Relaxed structures from a DFT study of Ta(CH3)2 adsorbed on N-terminated ε-TaN(10-11)

They can include metastable forms and reference structures, such as a clean host or a free molecule. Learned potentials proposed many of the starting structures, and made any amorphous part.

A slab (C2H6N48Ta49), relaxed in rev-vdW-DF2 with the first 56 atoms held:
105
Lattice="10.7408 0 0 0 10.4199 0 0 0 25" pbc="T T F"
N 3.712 1.023 6
N 9.083 3.628 6
N 3.712 6.233 6
N 9.083 8.838 6
Ta 5.541 0 6.553
Ta 0.17 2.605 6.553
Ta 5.541 5.21 6.553
Ta 0.17 7.815 6.553
Ta 2.224 0 6.961
N 7.594 0.559 6.961
Ta 7.594 2.605 6.961
N 2.224 3.164 6.961
Ta 2.224 5.21 6.961
N 7.594 5.769 6.961
Ta 7.594 7.815 6.961
N 2.224 8.374 6.961
Ta 9.648 0 7.369
Ta 4.277 2.605 7.369
Ta 9.648 5.21 7.369
Ta 4.277 7.815 7.369
N 0.735 1.023 7.922
N 6.106 3.628 7.922
N 0.735 6.233 7.922
N 6.106 8.838 7.922
N 5.292 1.023 8.447
N 10.662 3.628 8.447
N 5.292 6.233 8.447
N 10.662 8.838 8.447
Ta 7.12 0 9
Ta 1.75 2.605 9
Ta 7.12 5.21 9
Ta 1.75 7.815 9
Ta 3.803 0 9.408
N 9.174 0.559 9.408
Ta 9.174 2.605 9.408
N 3.803 3.164 9.408
Ta 3.803 5.21 9.408
N 9.174 5.769 9.408
Ta 9.174 7.815 9.408
N 3.803 8.374 9.408
Ta 0.486 0 9.816
Ta 5.857 2.605 9.816
Ta 0.486 5.21 9.816
Ta 5.857 7.815 9.816
N 2.315 1.023 10.369
N 7.685 3.628 10.369
N 2.315 6.233 10.369
N 7.685 8.838 10.369
N 6.872 1.023 10.894
N 1.501 3.628 10.894
N 6.872 6.233 10.894
N 1.501 8.838 10.894
Ta 8.7 0 11.447
Ta 3.33 2.605 11.447
Ta 8.7 5.21 11.447
Ta 3.33 7.815 11.447
N 0.023 0.564 11.837
Ta 5.399 5.184 11.849
N 5.379 8.366 11.847
Ta 0.018 2.598 11.854
N 5.381 3.144 11.861
N 0.015 5.771 11.859
Ta 0.023 7.813 11.866
Ta 5.383 10.408 11.854
Ta 7.436 2.61 12.266
Ta 2.075 5.21 12.267
Ta 7.429 7.809 12.266
Ta 2.074 10.412 12.277
N 3.894 1.015 12.806
N 9.27 3.629 12.806
N 3.918 6.219 12.786
N 9.252 8.837 12.787
N 8.401 1.01 13.336
N 3.041 3.603 13.338
N 8.421 6.223 13.346
N 3.059 8.794 13.345
Ta 10.28 0.034 13.872
Ta 4.986 2.583 13.939
Ta 10.343 5.246 13.939
Ta 4.986 7.798 13.918
N 1.617 0.595 14.324
Ta 1.486 2.644 14.279
N 7.004 3.185 14.322
Ta 6.878 5.199 14.27
N 1.658 5.793 14.333
Ta 1.529 7.8 14.301
N 6.998 8.377 14.341
Ta 6.856 10.397 14.26
Ta 9.099 2.643 14.605
Ta 3.733 5.237 14.596
Ta 9.084 7.878 14.594
Ta 3.692 10.351 14.696
N 5.399 0.962 15.14
N 0.008 3.626 15.152
N 5.385 6.172 15.164
N 10.731 8.856 15.34
Ta 1.117 10.236 16.18
H 4.223 9.698 16.726
C 3.273 10.232 17.005
H 3.56 0.717 17.566
H 2.833 9.506 17.719
C 0.422 0.383 18.175
H 10.064 0.503 18.167
H 0.844 1.353 18.494
H 0.669 10.067 18.962

A slab (C2H6N48Ta49), relaxed in rev-vdW-DF2 with the first 56 atoms held:
105
Lattice="10.7408 0 0 0 10.4199 0 0 0 25" pbc="T T F"
N 3.712 1.023 6
N 9.083 3.628 6
N 3.712 6.233 6
N 9.083 8.838 6
Ta 5.541 0 6.553
Ta 0.17 2.605 6.553
Ta 5.541 5.21 6.553
Ta 0.17 7.815 6.553
Ta 2.224 0 6.961
N 7.594 0.559 6.961
Ta 7.594 2.605 6.961
N 2.224 3.164 6.961
Ta 2.224 5.21 6.961
N 7.594 5.769 6.961
Ta 7.594 7.815 6.961
N 2.224 8.374 6.961
Ta 9.648 0 7.369
Ta 4.277 2.605 7.369
Ta 9.648 5.21 7.369
Ta 4.277 7.815 7.369
N 0.735 1.023 7.922
N 6.106 3.628 7.922
N 0.735 6.233 7.922
N 6.106 8.838 7.922
N 5.292 1.023 8.447
N 10.662 3.628 8.447
N 5.292 6.233 8.447
N 10.662 8.838 8.447
Ta 7.12 0 9
Ta 1.75 2.605 9
Ta 7.12 5.21 9
Ta 1.75 7.815 9
Ta 3.803 0 9.408
N 9.174 0.559 9.408
Ta 9.174 2.605 9.408
N 3.803 3.164 9.408
Ta 3.803 5.21 9.408
N 9.174 5.769 9.408
Ta 9.174 7.815 9.408
N 3.803 8.374 9.408
Ta 0.486 0 9.816
Ta 5.857 2.605 9.816
Ta 0.486 5.21 9.816
Ta 5.857 7.815 9.816
N 2.315 1.023 10.369
N 7.685 3.628 10.369
N 2.315 6.233 10.369
N 7.685 8.838 10.369
N 6.872 1.023 10.894
N 1.501 3.628 10.894
N 6.872 6.233 10.894
N 1.501 8.838 10.894
Ta 8.7 0 11.447
Ta 3.33 2.605 11.447
Ta 8.7 5.21 11.447
Ta 3.33 7.815 11.447
Ta 0.011 7.808 11.839
N 5.393 8.388 11.801
Ta 5.383 0.001 11.856
N 0.016 0.552 11.86
Ta 0.02 2.593 11.854
N 5.383 3.161 11.872
Ta 5.388 5.204 11.87
N 0.008 5.769 11.855
Ta 2.083 0.013 12.278
Ta 7.434 2.61 12.269
Ta 2.066 5.201 12.259
Ta 7.453 7.8 12.258
N 3.898 1.025 12.823
N 9.268 3.624 12.79
N 3.892 6.234 12.798
N 9.288 8.834 12.796
N 8.411 1.005 13.339
N 3.054 8.824 13.298
N 3.048 3.604 13.367
N 8.381 6.179 13.357
Ta 4.999 7.834 13.832
Ta 10.365 -0.001 13.947
Ta 10.321 5.229 13.918
Ta 4.987 2.597 13.952
N 1.632 0.587 14.326
Ta 1.482 2.598 14.266
N 6.996 3.247 14.321
Ta 6.783 5.265 14.33
N 1.584 5.773 14.269
N 7.021 8.39 14.294
Ta 6.872 10.402 14.256
Ta 1.601 7.79 14.38
Ta 9.084 2.642 14.594
Ta 9.128 7.839 14.606
Ta 3.628 5.271 14.656
Ta 3.698 10.314 14.703
N 5.397 0.944 15.144
N 10.729 3.581 15.159
N 0.021 8.78 15.178
N 5.307 6.356 15.34
Ta 3.83 7.656 16.276
H 2.954 4.574 16.642
H 3.164 0.319 16.898
C 3.008 5.663 16.962
C 3.618 9.724 17.056
H 1.99 5.858 17.335
H 2.819 9.211 17.663
H 4.492 9.919 17.708
H 3.722 5.61 17.815

A slab (C2H6N48Ta49), relaxed in rev-vdW-DF2 with the first 56 atoms held:
105
Lattice="10.7408 0 0 0 10.4199 0 0 0 25" pbc="T T F"
N 3.712 1.023 6
N 9.083 3.628 6
N 3.712 6.233 6
N 9.083 8.838 6
Ta 5.541 0 6.553
Ta 0.17 2.605 6.553
Ta 5.541 5.21 6.553
Ta 0.17 7.815 6.553
Ta 2.224 0 6.961
N 7.594 0.559 6.961
Ta 7.594 2.605 6.961
N 2.224 3.164 6.961
Ta 2.224 5.21 6.961
N 7.594 5.769 6.961
Ta 7.594 7.815 6.961
N 2.224 8.374 6.961
Ta 9.648 0 7.369
Ta 4.277 2.605 7.369
Ta 9.648 5.21 7.369
Ta 4.277 7.815 7.369
N 0.735 1.023 7.922
N 6.106 3.628 7.922
N 0.735 6.233 7.922
N 6.106 8.838 7.922
N 5.292 1.023 8.447
N 10.662 3.628 8.447
N 5.292 6.233 8.447
N 10.662 8.838 8.447
Ta 7.12 0 9
Ta 1.75 2.605 9
Ta 7.12 5.21 9
Ta 1.75 7.815 9
Ta 3.803 0 9.408
N 9.174 0.559 9.408
Ta 9.174 2.605 9.408
N 3.803 3.164 9.408
Ta 3.803 5.21 9.408
N 9.174 5.769 9.408
Ta 9.174 7.815 9.408
N 3.803 8.374 9.408
Ta 0.486 0 9.816
Ta 5.857 2.605 9.816
Ta 0.486 5.21 9.816
Ta 5.857 7.815 9.816
N 2.315 1.023 10.369
N 7.685 3.628 10.369
N 2.315 6.233 10.369
N 7.685 8.838 10.369
N 6.872 1.023 10.894
N 1.501 3.628 10.894
N 6.872 6.233 10.894
N 1.501 8.838 10.894
Ta 8.7 0 11.447
Ta 3.33 2.605 11.447
Ta 8.7 5.21 11.447
Ta 3.33 7.815 11.447
N 5.376 3.154 11.847
N 0.018 5.768 11.846
Ta 5.396 10.396 11.849
N 0.013 0.559 11.859
Ta 0.03 2.597 11.862
Ta 5.384 5.197 11.851
Ta 0.02 7.803 11.856
N 5.381 8.358 11.858
Ta 2.068 0.003 12.271
Ta 7.425 2.598 12.258
Ta 2.072 5.202 12.288
Ta 7.437 7.821 12.264
N 3.911 1.011 12.785
N 9.262 3.628 12.786
N 3.898 6.228 12.804
N 9.274 8.84 12.804
N 8.414 1.008 13.336
N 3.05 3.592 13.333
N 8.402 6.227 13.331
N 3.042 8.814 13.332
Ta 10.348 0.039 13.937
Ta 4.975 2.599 13.923
Ta 10.276 5.271 13.904
Ta 4.991 7.804 13.932
N 6.989 3.158 14.329
Ta 6.87 5.178 14.254
Ta 1.482 7.861 14.284
N 7.003 8.406 14.318
Ta 6.865 10.418 14.27
N 1.662 0.55 14.354
Ta 1.58 2.591 14.361
N 1.612 5.812 14.376
Ta 3.723 0.026 14.594
Ta 9.065 2.652 14.568
Ta 9.095 7.859 14.605
Ta 3.729 5.169 14.68
N 5.42 6.175 15.133
N 5.372 0.973 15.165
N 0.004 8.835 15.163
N 10.64 3.676 15.281
Ta 1.299 4.743 16.149
H 1.329 1.752 16.742
C 1.752 2.745 16.995
C 3.333 5.39 17.059
H 3.791 6.387 17.126
H 2.751 2.611 17.431
H 4.043 4.652 17.465
H 1.039 3.092 17.804
H 2.503 5.436 17.83

A slab (C2H6N48Ta49), relaxed in rev-vdW-DF2 with the first 56 atoms held:
105
Lattice="10.7408 0 0 0 10.4199 0 0 0 25" pbc="T T F"
N 3.712 1.023 6
N 9.083 3.628 6
N 3.712 6.233 6
N 9.083 8.838 6
Ta 5.541 0 6.553
Ta 0.17 2.605 6.553
Ta 5.541 5.21 6.553
Ta 0.17 7.815 6.553
Ta 2.224 0 6.961
N 7.594 0.559 6.961
Ta 7.594 2.605 6.961
N 2.224 3.164 6.961
Ta 2.224 5.21 6.961
N 7.594 5.769 6.961
Ta 7.594 7.815 6.961
N 2.224 8.374 6.961
Ta 9.648 0 7.369
Ta 4.277 2.605 7.369
Ta 9.648 5.21 7.369
Ta 4.277 7.815 7.369
N 0.735 1.023 7.922
N 6.106 3.628 7.922
N 0.735 6.233 7.922
N 6.106 8.838 7.922
N 5.292 1.023 8.447
N 10.662 3.628 8.447
N 5.292 6.233 8.447
N 10.662 8.838 8.447
Ta 7.12 0 9
Ta 1.75 2.605 9
Ta 7.12 5.21 9
Ta 1.75 7.815 9
Ta 3.803 0 9.408
N 9.174 0.559 9.408
Ta 9.174 2.605 9.408
N 3.803 3.164 9.408
Ta 3.803 5.21 9.408
N 9.174 5.769 9.408
Ta 9.174 7.815 9.408
N 3.803 8.374 9.408
Ta 0.486 0 9.816
Ta 5.857 2.605 9.816
Ta 0.486 5.21 9.816
Ta 5.857 7.815 9.816
N 2.315 1.023 10.369
N 7.685 3.628 10.369
N 2.315 6.233 10.369
N 7.685 8.838 10.369
N 6.872 1.023 10.894
N 1.501 3.628 10.894
N 6.872 6.233 10.894
N 1.501 8.838 10.894
Ta 8.7 0 11.447
Ta 3.33 2.605 11.447
Ta 8.7 5.21 11.447
Ta 3.33 7.815 11.447
N 0.02 0.571 11.831
Ta 0.017 2.606 11.854
N 5.378 3.147 11.864
Ta 5.397 5.184 11.85
N 0.016 5.771 11.856
Ta 0.024 7.813 11.862
N 5.386 8.364 11.853
Ta 5.385 10.409 11.855
Ta 7.429 2.608 12.271
Ta 2.071 5.205 12.273
Ta 7.441 7.808 12.272
Ta 2.078 10.409 12.251
N 3.894 1.022 12.791
N 9.27 3.633 12.808
N 3.914 6.215 12.791
N 9.265 8.846 12.788
N 8.396 1.013 13.335
N 3.075 8.787 13.328
N 3.017 3.582 13.35
N 8.433 6.223 13.357
Ta 10.28 0.067 13.865
Ta 4.962 2.583 13.948
Ta 10.367 5.243 13.94
Ta 5.005 7.793 13.921
N 1.595 0.55 14.211
N 6.992 3.189 14.32
Ta 6.877 5.197 14.266
N 1.659 5.821 14.332
Ta 1.527 7.834 14.287
N 7.024 8.39 14.336
Ta 6.851 10.403 14.277
Ta 1.53 2.594 14.418
Ta 9.098 2.648 14.601
Ta 3.729 5.223 14.597
Ta 9.137 7.906 14.593
Ta 3.693 10.361 14.655
N 5.361 0.939 15.165
N 10.706 3.643 15.166
N 5.382 6.167 15.157
N 0.043 8.93 15.295
Ta 1.306 10.351 16.194
H 2.057 3.011 16.756
C 1.55 2.029 16.889
H 2.296 1.487 17.533
H 0.629 2.243 17.462
H 1.775 8.067 17.853
C 1.801 9.162 17.953
H 2.731 9.434 18.478
H 0.949 9.444 18.619
